Relaxed surfaces of YNi6Ge6 (P6/mmm)

Miller indices refer to the conventional cell with roughly a = 5.1 Å, c = 7.8 Å. A slab's termination, or an adsorbate's site, needn't be the most stable one. Unless it was free, the lattice is the bulk crystal's, which may come from another functional.

A (11-22) slab with H added as an adsorbate (24 Ge, 1 H, 24 Ni and 4 Y atoms), relaxed in r2SCAN with the first 27 atoms held:
53
Lattice="8.8749 0 0 0 9.3444 0 0 0 23.8765" pbc="T T F"
Ni 0 3.837 6.788
Ge 0 8.348 6.848
Ge 0 1.56 7.06
Y 4.437 5.066 7.205
Ge 1.578 5.366 7.248
Ge 7.297 5.366 7.248
Ge 2.811 0.551 7.542
Ge 6.063 0.551 7.542
Ni 2.051 2.735 7.602
Ni 6.824 2.735 7.602
Ni 2.2 7.638 7.653
Ni 6.675 7.638 7.653
Ni 4.437 1.995 8.522
Ni 0 6.747 8.677
Ge 4.437 7.434 8.802
Ge 3.009 3.805 9.434
Ge 5.866 3.805 9.434
Y 0 3.521 9.474
Ni 2.15 6.128 9.643
Ni 6.725 6.128 9.643
Ge 1.41 8.537 9.64
Ge 7.465 8.537 9.64
Ni 2.311 1.521 9.856
Ni 6.564 1.521 9.856
Ge 4.437 0.105 10.266
Ni 4.437 5.433 10.424
Ni 0 0.612 10.953
Ge 0.016 5.938 11.108
Ni 2.154 4.534 11.537
Ni 6.742 4.52 11.535
Ge 3.019 6.856 11.744
Ge 5.851 6.862 11.724
Ni 2.273 9.283 11.748
Ni 6.578 9.276 11.728
Ge 1.423 2.252 11.932
Y 4.439 2.492 11.878
Ge 7.437 2.247 11.962
Ge 0.029 7.962 12.563
Ni 4.425 8.627 12.656
Ni 0.016 4.054 12.853
Ni 6.669 7.748 13.705
Ni 2.252 7.789 13.74
Ni 2.396 3.285 13.769
Ni 6.492 3.407 13.805
Ge 7.324 5.541 13.823
Ge 1.613 5.508 13.855
Ge 5.944 0.603 14.088
Ge 2.897 0.756 14.138
Ge 4.353 4.575 14.097
Y 8.861 0.968 14.161
Ge 4.459 7.087 14.533
Ni 4.53 2.3 14.66
H 5.926 2.982 15.229

A (10-11) slab with H added as an adsorbate (36 Ge, 1 H, 36 Ni and 6 Y atoms), relaxed in r2SCAN with the first 39 atoms held:
79
Lattice="9.3444 0 0 -2.8097 9.8552 0 0 0 26.8761" pbc="T T F"
Y 6.248 9.766 6.358
Ge 2.054 8.627 6.919
Ge 3.347 3.571 7.148
Ge 7.982 2.402 7.397
Ge 6.683 7.056 7.363
Ni -0.367 7.86 7.444
Ni 6.457 0.472 7.538
Ni 1.021 2.97 7.484
Ni 4.39 7.899 7.477
Ge 0.47 5.444 7.631
Ni 4.859 5.405 7.579
Ni 5.571 2.812 7.651
Ge 2.03 0.559 7.753
Ge 2.761 6.304 8.157
Ge 4.304 0.986 8.577
Ge 6.718 4.547 8.697
Ge 5.2 9.454 9.041
Ni 0.238 1.421 9.336
Ni -1.167 6.335 9.328
Ni -0.418 3.854 9.367
Ni 2.824 8.614 9.365
Ni -1.884 8.74 9.395
Ni 4.248 3.866 9.466
Ge 1.949 3.251 9.612
Ge 0.508 8.091 9.596
Y 5.014 6.656 10.078
Y 6.487 1.911 10.155
Ge 1.899 0.555 10.832
Ge 0.55 5.486 10.831
Ni 4.262 0.035 11.021
Ni 7.532 4.805 11.209
Ni 8.854 0.032 11.298
Ni 3.407 2.379 11.392
Ni 2.78 4.768 11.367
Ni 1.995 7.347 11.392
Ge -1.987 7.413 11.525
Ge 3.732 9.048 11.544
Ge -0.509 2.535 11.562
Ge 5.141 4.106 11.595
Ge 5.12 1.471 12.83
Ge 1.509 3.108 12.848
Ge 3.713 6.415 12.783
Ge 0.022 7.983 12.805
Ni 6.86 3.17 12.992
Ni 6.073 5.748 13.01
Ni 5.45 8.139 12.986
Ni 2.806 0.625 13.071
Ni 1.319 5.709 13.157
Ni 7.392 0.632 13.343
Ge 0.425 0.101 13.546
Ge -1.038 5.032 13.54
Y 2.353 8.612 14.221
Y 3.864 3.86 14.308
Ge 8.367 2.427 14.76
Ge 6.91 7.27 14.757
Ni 4.598 6.662 14.917
Ni 1.417 1.782 14.964
Ni 6.014 1.899 15.02
Ni 0.692 4.185 15.035
Ni -0.063 6.665 14.998
Ni -0.7 9.102 15.047
Ge 3.68 1.076 15.334
Ge 2.152 5.97 15.662
Ge 4.519 9.497 15.784
Ge 6.083 4.215 16.279
Ge 0.262 0.085 16.568
Ge -0.936 5.081 16.723
Ni 3.257 7.7 16.743
Ni 3.989 5.107 16.813
Ni 5.248 0.244 16.95
Ni -0.04 2.684 16.921
Ni -1.513 7.537 16.881
Ni 4.514 2.59 17.025
Ge 2.221 3.465 17.025
Ge 0.872 8.141 16.971
Ge 5.501 6.943 17.225
Ge 7.01 1.922 17.321
Y 2.504 0.722 17.997
H 4.656 1.318 18.095

A (10-11) slab with H added as an adsorbate (36 Ge, 1 H, 36 Ni and 6 Y atoms), relaxed in r2SCAN with the first 39 atoms held:
79
Lattice="9.3444 0 0 -2.8097 9.8552 0 0 0 26.8761" pbc="T T F"
Y 6.248 9.766 6.358
Ge 2.054 8.627 6.919
Ge 3.347 3.571 7.148
Ge 7.982 2.402 7.397
Ge 6.683 7.056 7.363
Ni -0.367 7.86 7.444
Ni 6.457 0.472 7.538
Ni 1.021 2.97 7.484
Ni 4.39 7.899 7.477
Ge 0.47 5.444 7.631
Ni 4.859 5.405 7.579
Ni 5.571 2.812 7.651
Ge 2.03 0.559 7.753
Ge 2.761 6.304 8.157
Ge 4.304 0.986 8.577
Ge 6.718 4.547 8.697
Ge 5.2 9.454 9.041
Ni 0.238 1.421 9.336
Ni -1.167 6.335 9.328
Ni -0.418 3.854 9.367
Ni 2.824 8.614 9.365
Ni -1.884 8.74 9.395
Ni 4.248 3.866 9.466
Ge 1.949 3.251 9.612
Ge 0.508 8.091 9.596
Y 5.014 6.656 10.078
Y 6.487 1.911 10.155
Ge 1.899 0.555 10.832
Ge 0.55 5.486 10.831
Ni 4.262 0.035 11.021
Ni 7.532 4.805 11.209
Ni 8.854 0.032 11.298
Ni 3.407 2.379 11.392
Ni 2.78 4.768 11.367
Ni 1.995 7.347 11.392
Ge -1.987 7.413 11.525
Ge 3.732 9.048 11.544
Ge -0.509 2.535 11.562
Ge 5.141 4.106 11.595
Ge 5.123 1.467 12.822
Ge 1.478 3.077 12.83
Ge 3.739 6.41 12.787
Ge 0.033 7.994 12.811
Ni 6.885 3.161 12.981
Ni 5.471 8.098 12.969
Ni 2.809 0.626 13.078
Ni 1.363 5.741 13.173
Ni 6.107 5.653 13.155
Ni 7.403 0.599 13.365
Ge 0.43 0.102 13.549
Ge -0.964 5.048 13.502
Y 3.734 3.831 14.234
Y 2.384 8.6 14.232
Ge 8.382 2.402 14.743
Ge 6.945 7.347 14.756
Ni 4.646 6.605 14.94
Ni 1.4 1.776 15.004
Ni 6.032 1.912 14.988
Ni 0.689 4.196 15.02
Ni -0.025 6.694 15.006
Ni -0.688 9.128 15.066
Ge 3.688 1.111 15.328
Ge 6.125 4.43 15.611
Ge 2.177 5.956 15.725
Ge 4.577 9.534 15.798
Ge 0.313 0.116 16.654
Ge -1.037 5.077 16.67
Ni 3.316 7.724 16.728
Ni 5.236 0.237 16.819
Ni -0.201 2.72 16.914
Ni 4.615 2.741 16.898
Ge 2.13 3.48 16.929
Ni 4.095 5.12 16.858
Ni -1.49 7.559 16.89
Ge 0.904 8.15 16.984
Ge 5.547 6.981 17.25
Ge 6.847 1.978 17.36
H 4.715 4.021 17.873
Y 2.661 0.832 17.986

A (10-11) slab with H added as an adsorbate (36 Ge, 1 H, 36 Ni and 6 Y atoms), relaxed in r2SCAN with the first 39 atoms held:
79
Lattice="9.3444 0 0 -2.8097 9.8552 0 0 0 26.8761" pbc="T T F"
Y 6.248 9.766 6.358
Ge 2.054 8.627 6.919
Ge 3.347 3.571 7.148
Ge 7.982 2.402 7.397
Ge 6.683 7.056 7.363
Ni -0.367 7.86 7.444
Ni 6.457 0.472 7.538
Ni 1.021 2.97 7.484
Ni 4.39 7.899 7.477
Ge 0.47 5.444 7.631
Ni 4.859 5.405 7.579
Ni 5.571 2.812 7.651
Ge 2.03 0.559 7.753
Ge 2.761 6.304 8.157
Ge 4.304 0.986 8.577
Ge 6.718 4.547 8.697
Ge 5.2 9.454 9.041
Ni 0.238 1.421 9.336
Ni -1.167 6.335 9.328
Ni -0.418 3.854 9.367
Ni 2.824 8.614 9.365
Ni -1.884 8.74 9.395
Ni 4.248 3.866 9.466
Ge 1.949 3.251 9.612
Ge 0.508 8.091 9.596
Y 5.014 6.656 10.078
Y 6.487 1.911 10.155
Ge 1.899 0.555 10.832
Ge 0.55 5.486 10.831
Ni 4.262 0.035 11.021
Ni 7.532 4.805 11.209
Ni 8.854 0.032 11.298
Ni 3.407 2.379 11.392
Ni 2.78 4.768 11.367
Ni 1.995 7.347 11.392
Ge -1.987 7.413 11.525
Ge 3.732 9.048 11.544
Ge -0.509 2.535 11.562
Ge 5.141 4.106 11.595
Ge 5.121 1.469 12.832
Ge 1.501 3.1 12.841
Ge 3.726 6.407 12.785
Ge 0.02 7.981 12.807
Ni 6.86 3.167 12.986
Ni 6.082 5.755 13.002
Ni 5.445 8.157 13.023
Ni 2.821 0.625 13.078
Ni 1.334 5.709 13.165
Ni 7.382 0.632 13.376
Ge 0.434 0.114 13.54
Ge -1.034 5.029 13.532
Y 2.36 8.591 14.213
Y 3.836 3.853 14.287
Ge 8.355 2.403 14.767
Ge 6.937 7.257 14.76
Ni 4.645 6.64 14.922
Ni 1.437 1.778 14.972
Ni 5.976 1.974 15.028
Ni 0.662 4.165 15.019
Ni -0.052 6.652 15.006
Ni -0.7 9.09 15.035
Ge 3.685 1.077 15.34
Ge 2.146 5.952 15.666
Ge 4.616 9.393 15.726
Ge 6.081 4.243 16.19
Ge 0.318 0.064 16.606
Ge -0.95 5.05 16.721
Ni 3.282 7.659 16.739
Ni 5.306 0.158 16.76
Ni 3.994 5.093 16.801
Ni -0.078 2.632 16.918
Ge 2.179 3.466 16.943
Ni -1.49 7.526 16.886
Ge 0.893 8.134 16.979
Ni 4.584 2.565 17.075
Ge 6.96 1.865 17.314
Ge 5.52 6.921 17.256
Y 2.62 0.78 18.018
H 4.288 2.196 18.527

A (10-11) slab with H added as an adsorbate (36 Ge, 1 H, 36 Ni and 6 Y atoms), relaxed in r2SCAN with the first 39 atoms held:
79
Lattice="9.3444 0 0 -2.8097 9.8552 0 0 0 26.8761" pbc="T T F"
Y 6.248 9.766 6.358
Ge 2.054 8.627 6.919
Ge 3.347 3.571 7.148
Ge 7.982 2.402 7.397
Ge 6.683 7.056 7.363
Ni -0.367 7.86 7.444
Ni 6.457 0.472 7.538
Ni 1.021 2.97 7.484
Ni 4.39 7.899 7.477
Ge 0.47 5.444 7.631
Ni 4.859 5.405 7.579
Ni 5.571 2.812 7.651
Ge 2.03 0.559 7.753
Ge 2.761 6.304 8.157
Ge 4.304 0.986 8.577
Ge 6.718 4.547 8.697
Ge 5.2 9.454 9.041
Ni 0.238 1.421 9.336
Ni -1.167 6.335 9.328
Ni -0.418 3.854 9.367
Ni 2.824 8.614 9.365
Ni -1.884 8.74 9.395
Ni 4.248 3.866 9.466
Ge 1.949 3.251 9.612
Ge 0.508 8.091 9.596
Y 5.014 6.656 10.078
Y 6.487 1.911 10.155
Ge 1.899 0.555 10.832
Ge 0.55 5.486 10.831
Ni 4.262 0.035 11.021
Ni 7.532 4.805 11.209
Ni 8.854 0.032 11.298
Ni 3.407 2.379 11.392
Ni 2.78 4.768 11.367
Ni 1.995 7.347 11.392
Ge -1.987 7.413 11.525
Ge 3.732 9.048 11.544
Ge -0.509 2.535 11.562
Ge 5.141 4.106 11.595
Ge 5.123 1.47 12.817
Ge 1.498 3.105 12.848
Ge 3.713 6.421 12.788
Ge 0.027 7.99 12.801
Ni 6.85 3.164 13.008
Ni 6.072 5.731 13.031
Ni 5.454 8.132 12.978
Ni 2.804 0.642 13.077
Ni 1.325 5.714 13.162
Ni 7.419 0.64 13.323
Ge 0.425 0.1 13.548
Ge -1.038 5.026 13.54
Y 2.367 8.632 14.218
Y 3.841 3.858 14.292
Ge 8.344 2.434 14.776
Ge 6.91 7.301 14.757
Ni 4.62 6.658 14.923
Ni 1.389 1.787 14.966
Ni 6.005 1.766 15.02
Ni 0.687 4.197 15.043
Ni -0.084 6.673 14.983
Ni -0.691 9.117 15.046
Ge 3.666 1.066 15.353
Ge 2.143 5.992 15.648
Ge 4.537 9.52 15.819
Ge 6.067 4.364 16.213
Ge 0.29 0.133 16.611
Ge -0.935 5.106 16.734
Ni 3.263 7.727 16.733
Ni 4.506 2.702 16.837
Ni 3.952 5.157 16.826
Ni -0.071 2.699 16.925
Ni -1.535 7.581 16.886
Ge 0.853 8.107 16.911
Ni 5.254 0.297 17.017
Ge 2.21 3.472 17.036
Ge 6.93 2.02 17.32
Ge 5.484 6.989 17.263
Y 2.628 0.719 18.029
H 4.829 0.416 18.481

A (10-11) slab with S added as an adsorbate (36 Ge, 36 Ni, 1 S and 6 Y atoms), relaxed in r2SCAN with the first 39 atoms held:
79
Lattice="9.3444 0 0 -2.8097 9.8552 0 0 0 26.8761" pbc="T T F"
Y 6.248 9.766 6.358
Ge 2.054 8.627 6.919
Ge 3.347 3.571 7.148
Ge 7.982 2.402 7.397
Ge 6.683 7.056 7.363
Ni -0.367 7.86 7.444
Ni 6.457 0.472 7.538
Ni 1.021 2.97 7.484
Ni 4.39 7.899 7.477
Ge 0.47 5.444 7.631
Ni 4.859 5.405 7.579
Ni 5.571 2.812 7.651
Ge 2.03 0.559 7.753
Ge 2.761 6.304 8.157
Ge 4.304 0.986 8.577
Ge 6.718 4.547 8.697
Ge 5.2 9.454 9.041
Ni 0.238 1.421 9.336
Ni -1.167 6.335 9.328
Ni -0.418 3.854 9.367
Ni 2.824 8.614 9.365
Ni -1.884 8.74 9.395
Ni 4.248 3.866 9.466
Ge 1.949 3.251 9.612
Ge 0.508 8.091 9.596
Y 5.014 6.656 10.078
Y 6.487 1.911 10.155
Ge 1.899 0.555 10.832
Ge 0.55 5.486 10.831
Ni 4.262 0.035 11.021
Ni 7.532 4.805 11.209
Ni 8.854 0.032 11.298
Ni 3.407 2.379 11.392
Ni 2.78 4.768 11.367
Ni 1.995 7.347 11.392
Ge -1.987 7.413 11.525
Ge 3.732 9.048 11.544
Ge -0.509 2.535 11.562
Ge 5.141 4.106 11.595
Ge 5.125 1.471 12.836
Ge 1.502 3.103 12.842
Ge 3.715 6.413 12.794
Ge 0.026 7.988 12.797
Ni 6.857 3.165 12.985
Ni 6.076 5.739 13.017
Ni 5.45 8.145 13.001
Ni 2.817 0.643 13.085
Ni 1.329 5.703 13.168
Ni 7.398 0.626 13.356
Ge 0.434 0.112 13.535
Ge -1.032 5.03 13.53
Y 2.346 8.62 14.218
Y 3.83 3.846 14.297
Ge 8.367 2.421 14.738
Ge 6.926 7.281 14.751
Ni 4.648 6.643 14.919
Ni 1.419 1.784 14.975
Ni 6.013 1.904 15.04
Ni 0.666 4.175 15.045
Ni -0.077 6.667 14.991
Ni -0.691 9.111 15.034
Ge 3.689 1.083 15.388
Ge 2.136 5.969 15.643
Ge 4.562 9.465 15.742
Ge 6.065 4.311 16.171
Ge 0.3 0.079 16.565
Ge -0.953 5.091 16.714
Ni 3.269 7.681 16.713
Ni 3.961 5.141 16.81
Ni 5.302 0.199 16.915
Ni -0.051 2.647 16.93
Ni -1.518 7.575 16.885
Ge 0.868 8.115 16.944
Ni 4.555 2.67 17.013
Ge 2.202 3.466 17.009
Ge 6.976 1.963 17.324
Ge 5.497 6.962 17.253
Y 2.582 0.729 18.114
S 4.998 1.385 18.844

A (10-11) slab with S added as an adsorbate (36 Ge, 36 Ni, 1 S and 6 Y atoms), relaxed in r2SCAN with the first 39 atoms held:
79
Lattice="9.3444 0 0 -2.8097 9.8552 0 0 0 26.8761" pbc="T T F"
Y 6.248 9.766 6.358
Ge 2.054 8.627 6.919
Ge 3.347 3.571 7.148
Ge 7.982 2.402 7.397
Ge 6.683 7.056 7.363
Ni -0.367 7.86 7.444
Ni 6.457 0.472 7.538
Ni 1.021 2.97 7.484
Ni 4.39 7.899 7.477
Ge 0.47 5.444 7.631
Ni 4.859 5.405 7.579
Ni 5.571 2.812 7.651
Ge 2.03 0.559 7.753
Ge 2.761 6.304 8.157
Ge 4.304 0.986 8.577
Ge 6.718 4.547 8.697
Ge 5.2 9.454 9.041
Ni 0.238 1.421 9.336
Ni -1.167 6.335 9.328
Ni -0.418 3.854 9.367
Ni 2.824 8.614 9.365
Ni -1.884 8.74 9.395
Ni 4.248 3.866 9.466
Ge 1.949 3.251 9.612
Ge 0.508 8.091 9.596
Y 5.014 6.656 10.078
Y 6.487 1.911 10.155
Ge 1.899 0.555 10.832
Ge 0.55 5.486 10.831
Ni 4.262 0.035 11.021
Ni 7.532 4.805 11.209
Ni 8.854 0.032 11.298
Ni 3.407 2.379 11.392
Ni 2.78 4.768 11.367
Ni 1.995 7.347 11.392
Ge -1.987 7.413 11.525
Ge 3.732 9.048 11.544
Ge -0.509 2.535 11.562
Ge 5.141 4.106 11.595
Ge 5.123 1.469 12.828
Ge 3.711 6.415 12.771
Ge 0.022 7.994 12.791
Ge 1.494 3.099 12.871
Ni 6.861 3.174 13.006
Ni 6.071 5.754 12.992
Ni 5.451 8.14 12.977
Ni 2.795 0.66 13.081
Ni 1.334 5.66 13.184
Ni 7.412 0.64 13.366
Ge 0.416 0.124 13.543
Ge -1.035 5.017 13.552
Y 2.36 8.612 14.198
Y 3.873 3.86 14.279
Ge 6.905 7.259 14.749
Ge 8.345 2.434 14.821
Ni 4.605 6.673 14.891
Ni 1.408 1.807 15.025
Ni 6.02 1.891 15.016
Ni -0.076 6.673 14.968
Ni -0.732 9.09 15
Ni 0.653 4.203 15.189
Ge 3.646 1.031 15.348
Ge 2.148 6.002 15.644
Ge 4.527 9.527 15.78
Ge 6.107 4.152 16.265
Ge 0.282 0.016 16.558
Ge -1.008 5.174 16.719
Ni 3.289 7.701 16.72
Ni 5.184 0.168 16.841
Ni 4.041 5.137 16.764
Ni 4.435 2.596 16.877
Ge 2.249 3.521 16.908
Ni -1.506 7.587 16.879
Ni -0.22 2.485 17.038
Ge 0.869 8.118 16.96
Ge 5.52 6.966 17.22
Ge 6.736 1.831 17.497
Y 2.495 0.754 18.105
S 1.141 2.912 18.828

A (10-11) slab (36 Ge, 36 Ni and 6 Y atoms), relaxed in r2SCAN with the first 39 atoms held:
78
Lattice="9.3444 0 0 -2.8097 9.8552 0 0 0 26.8761" pbc="T T F"
Y 6.248 9.766 6.358
Ge 2.054 8.627 6.919
Ge 3.347 3.571 7.148
Ge 7.982 2.402 7.397
Ge 6.683 7.056 7.363
Ni -0.367 7.86 7.444
Ni 6.457 0.472 7.538
Ni 1.021 2.97 7.484
Ni 4.39 7.899 7.477
Ge 0.47 5.444 7.631
Ni 4.859 5.405 7.579
Ni 5.571 2.812 7.651
Ge 2.03 0.559 7.753
Ge 2.761 6.304 8.157
Ge 4.304 0.986 8.577
Ge 6.718 4.547 8.697
Ge 5.2 9.454 9.041
Ni 0.238 1.421 9.336
Ni -1.167 6.335 9.328
Ni -0.418 3.854 9.367
Ni 2.824 8.614 9.365
Ni -1.884 8.74 9.395
Ni 4.248 3.866 9.466
Ge 1.949 3.251 9.612
Ge 0.508 8.091 9.596
Y 5.014 6.656 10.078
Y 6.487 1.911 10.155
Ge 1.899 0.555 10.832
Ge 0.55 5.486 10.831
Ni 4.262 0.035 11.021
Ni 7.532 4.805 11.209
Ni 8.854 0.032 11.298
Ni 3.407 2.379 11.392
Ni 2.78 4.768 11.367
Ni 1.995 7.347 11.392
Ge -1.987 7.413 11.525
Ge 3.732 9.048 11.544
Ge -0.509 2.535 11.562
Ge 5.141 4.106 11.595
Ge 5.123 1.472 12.832
Ge 1.498 3.101 12.85
Ge 3.719 6.411 12.777
Ge 0.023 7.983 12.811
Ni 6.864 3.171 12.987
Ni 6.081 5.747 13.011
Ni 5.452 8.137 12.983
Ni 2.81 0.627 13.078
Ni 1.321 5.715 13.165
Ni 7.404 0.627 13.351
Ge 0.421 0.105 13.547
Ge -1.037 5.029 13.548
Y 2.374 8.603 14.222
Y 3.837 3.858 14.291
Ge 8.354 2.428 14.777
Ge 6.91 7.274 14.761
Ni 4.614 6.644 14.908
Ni 1.394 1.774 14.979
Ni 6.038 1.894 15.013
Ni 0.686 4.183 15.045
Ni -0.069 6.664 15.01
Ni -0.72 9.098 15.041
Ge 3.66 1.065 15.329
Ge 2.144 5.968 15.678
Ge 4.55 9.538 15.801
Ge 6.095 4.219 16.19
Ge 0.288 0.104 16.621
Ge -0.963 5.073 16.735
Ni 3.294 7.704 16.722
Ni 5.208 0.189 16.837
Ni 4.001 5.112 16.797
Ni 4.47 2.622 16.892
Ni -0.118 2.668 16.929
Ni -1.507 7.549 16.888
Ge 2.177 3.472 17.018
Ge 0.878 8.119 16.971
Ge 5.517 6.939 17.227
Ge 6.797 1.897 17.46
Y 2.607 0.753 18.008
